Relaxed surfaces of MgZnLi2As2 (I-42d)

Miller indices refer to the conventional cell with roughly a = 6.0 Å, c = 12.1 Å. A slab's termination, or an adsorbate's site, needn't be the most stable one. Unless it was free, the lattice is the bulk crystal's, which may come from another functional.

A (112) slab (12 As, 12 Li, 6 Mg and 6 Zn atoms), relaxed in r2SCAN with the first 12 atoms held:
36
Lattice="7.3926 0 0 0 8.5505 0 0 0 23.0628" pbc="T T F"
Li 4.875 4.275 10.648
Li 1.179 6.413 10.648
Li 4.941 0 10.694
Li 1.244 2.138 10.694
As 2.465 4.234 11.509
As 6.162 6.455 11.509
As 2.417 0.042 11.577
As 6.114 2.096 11.577
Zn 7.368 0 12.415
Zn 3.671 2.138 12.415
Mg 7.368 4.275 12.415
Mg 3.671 6.413 12.415
Li 3.676 2.178 7.178
Li 0 4.304 7.235
Li 3.697 6.384 7.235
Li 7.372 8.51 7.178
As 1.243 2.181 8.028
As 4.939 8.507 8.028
As 4.891 4.31 8.074
As 1.195 6.378 8.074
Zn 2.45 4.276 8.769
Zn 6.146 6.412 8.769
Mg 2.456 0.01 8.854
Mg 6.153 2.128 8.854
Li 2.408 0.067 14.068
Li 6.104 2.071 14.068
Li 2.48 4.217 14.076
Li 6.176 6.471 14.076
As 3.712 2.177 15.196
As 7.328 4.311 15.212
As 3.632 6.377 15.212
As 0.016 8.512 15.196
Zn 4.899 4.302 15.478
Zn 1.203 6.386 15.478
Mg 1.214 2.158 15.835
Mg 4.91 8.53 15.835

A (110) slab (12 As, 12 Li, 6 Mg and 6 Zn atoms), relaxed in r2SCAN:
36
Lattice="7.3926 0 0 -2.4476 6.9756 0 0 0 25.0914" pbc="T T F"
Li 1.205 1.847 7.062
Li 3.751 5.171 7.068
As -1.236 6.049 7.086
As 3.716 2.663 7.205
Mg 3.491 0.125 7.488
Zn 5.884 3.711 7.713
As 0.068 2.61 9.277
Zn 2.547 3.437 9.295
As 2.511 6.034 9.338
Mg -2.376 6.923 9.275
Li 4.935 1.719 9.374
Li 0.108 5.176 9.375
Li 1.288 1.699 11.478
As 3.701 2.56 11.452
Mg -1.201 3.465 11.478
Li 3.704 5.237 11.463
As -1.168 6.118 11.529
Zn 1.275 6.958 11.478
Li 4.984 1.699 13.613
As 0.004 2.56 13.64
Mg 2.495 3.465 13.613
Li 0.008 5.237 13.628
As 2.529 6.118 13.562
Zn -2.422 6.958 13.614
Li 1.239 1.719 15.717
Li 3.804 5.176 15.717
As 3.764 2.61 15.815
Zn -1.149 3.437 15.797
As -1.185 6.034 15.753
Mg 1.32 6.923 15.816
Zn 2.188 3.711 17.379
Mg 7.187 0.125 17.603
As 0.02 2.663 17.887
Li 4.901 1.847 18.03
Li 0.055 5.171 18.024
As 2.46 6.049 18.005

A (111) slab (24 As, 24 Li, 12 Mg and 12 Zn atoms), relaxed in r2SCAN with the first 28 atoms held:
72
Lattice="8.5505 0 0 -4.2753 12.7972 0 0 0 26.4224" pbc="T T F"
Zn 0 5.684 11.203
Mg 4.275 5.684 11.203
Li -2.138 12.045 11.19
Li 2.138 12.121 11.217
As -0.042 0.693 11.746
As 4.317 0.721 11.668
Mg 2.138 2.128 12.21
Zn 6.413 2.128 12.21
Li 0 8.489 12.197
Li 4.275 8.565 12.224
As -2.179 9.962 12.675
As 2.179 9.934 12.753
Li 6.413 4.932 13.204
Li 2.138 5.008 13.231
Mg 0 11.369 13.218
Zn 4.275 11.369 13.218
As 0.042 6.405 13.682
As 4.234 6.378 13.761
Li 0 1.376 14.212
Li 4.275 1.452 14.239
Mg -2.138 7.813 14.225
Zn 2.138 7.813 14.225
As 6.371 2.849 14.69
As 2.179 2.821 14.768
Mg 0 4.256 15.233
Zn 4.275 4.256 15.233
Li 2.138 10.617 15.219
Li -2.138 10.693 15.246
Li 6.336 0.51 7.106
Li 2.17 0.56 7.09
As 0.053 2.08 7.597
As 4.221 2.014 7.681
Li -0.029 9.945 8.245
Li 4.324 9.907 8.206
Mg 6.421 3.147 8.344
Zn 2.121 2.933 8.501
As -2.099 11.306 8.715
As 2.098 11.324 8.662
Li 2.108 6.431 9.149
Zn 0.009 12.716 9.132
Mg 4.264 12.742 9.146
Li -2.11 6.533 9.299
As -0.021 7.758 9.75
As 4.313 7.798 9.687
Zn -2.135 9.215 10.118
Li 4.277 2.769 10.189
Li 0 2.859 10.202
Mg 2.15 9.212 10.164
As 2.099 4.278 10.666
As 6.455 4.251 10.744
As 4.328 12.096 15.85
As -0.043 12.053 15.891
Li 4.219 7.008 16.163
Li 0.046 7.076 16.172
Mg 6.419 0.724 16.353
Zn 2.127 0.762 16.363
As 2.088 8.534 16.82
Zn -0.015 9.796 16.788
As -2.088 8.492 16.901
Mg 4.283 9.848 17.048
Li 2.183 3.463 17.198
Li 6.379 3.508 17.245
As 4.315 5.031 17.817
Zn 6.442 6.231 17.794
As -0.03 4.974 17.886
Mg 2.122 6.339 18.144
Li 0.029 0.066 18.437
Li -0.053 12.773 18.387
As 2.103 1.441 18.822
Zn -0.028 2.679 18.782
As 6.447 1.405 18.909
Mg 4.298 2.781 19.109

A (102) slab (20 As, 20 Li, 10 Mg and 10 Zn atoms), relaxed in r2SCAN:
60
Lattice="6.0462 0 0 0 17.0796 0 0 0 22.9429" pbc="T T F"
Li 3.029 4.301 6.96
As 4.558 2.213 7.086
As 4.617 6.399 7.123
Li 3.015 8.529 7.05
As 4.454 14.936 7.133
Li 3.045 17.073 7.114
As 4.518 10.588 7.191
Li 3.064 12.757 7.175
Mg 5.805 0.014 7.465
Mg 5.821 12.795 7.462
Zn 5.669 4.28 7.734
Zn 5.683 8.502 7.74
Mg 3.116 2.148 9.271
Mg 3.113 6.394 9.287
As 1.575 8.57 9.301
Li 0.065 10.644 9.333
Zn 3.13 10.666 9.286
As 1.622 12.803 9.283
Zn 3.141 14.936 9.272
As 1.578 17.035 9.316
Li 0.072 2.149 9.397
As 1.512 4.268 9.358
Li 0.078 6.375 9.367
Li 0.058 14.966 9.366
Li 3.065 12.777 11.421
As 4.567 14.977 11.422
Li 3.055 17.042 11.417
Zn 0.018 17.073 11.442
As 4.617 2.124 11.471
Zn 0.018 4.255 11.501
Li 3.055 4.286 11.526
As 4.567 6.351 11.521
Mg 0.039 8.53 11.492
Li 3.065 8.551 11.522
As 4.508 10.664 11.471
Mg 0.039 12.798 11.451
Li 0.072 2.099 13.546
As 1.578 4.293 13.627
Li 0.058 6.362 13.577
Li 0.065 10.684 13.609
As 1.575 12.758 13.642
Li 0.078 14.953 13.575
As 1.512 17.06 13.584
Mg 3.116 2.1 13.671
Zn 3.141 6.392 13.671
As 1.622 8.525 13.66
Zn 3.13 10.662 13.657
Mg 3.113 14.934 13.656
Zn 5.683 12.826 15.203
Zn 5.669 17.048 15.209
Mg 5.805 4.234 15.478
Mg 5.821 8.533 15.48
Li 3.045 4.255 15.829
As 4.454 6.392 15.81
Li 3.064 8.571 15.768
As 4.518 10.74 15.752
As 4.617 14.929 15.82
As 4.558 2.035 15.857
Li 3.015 12.799 15.893
Li 3.029 17.027 15.982
